Relaxed point defects in TaAlKO3F3 (Ima2)

Each is one defect in a periodic cell, named by the atoms that it adds and removes. Nearby atoms may have rearranged, and its site needn't be the most stable one. Unless it was free, the lattice is the bulk crystal's, which may come from another functional.

One interstitial He atom (Al2F6HeK2O6Ta2), relaxed in r2SCAN with the lattice free:
19
Lattice="0 0 7.0797 -7.1493 -0.0028 0 3.5727 -5.1365 -3.5399" pbc="T T T"
O -0.459 -3.855 -2.251
O -3.172 -3.863 -2.227
O -5.39 -0.748 -0.29
F -1.806 -3.172 -0.097
Ta -3.599 -0.076 0.132
Ta -0.025 -0.075 0.15
K 1.842 -3.465 0.57
O -3.166 -1.434 1.289
O -0.453 -1.426 1.313
Al -1.809 -2.592 1.668
F -3.076 -3.907 2.002
F -0.534 -3.89 2.011
O 1.764 -4.541 3.25
F -1.82 -2.117 3.443
He -3.599 -0.076 3.456
K -5.468 -1.824 4.11
Al -1.817 -2.697 5.208
F -0.55 -1.382 5.542
F -3.091 -1.399 5.55
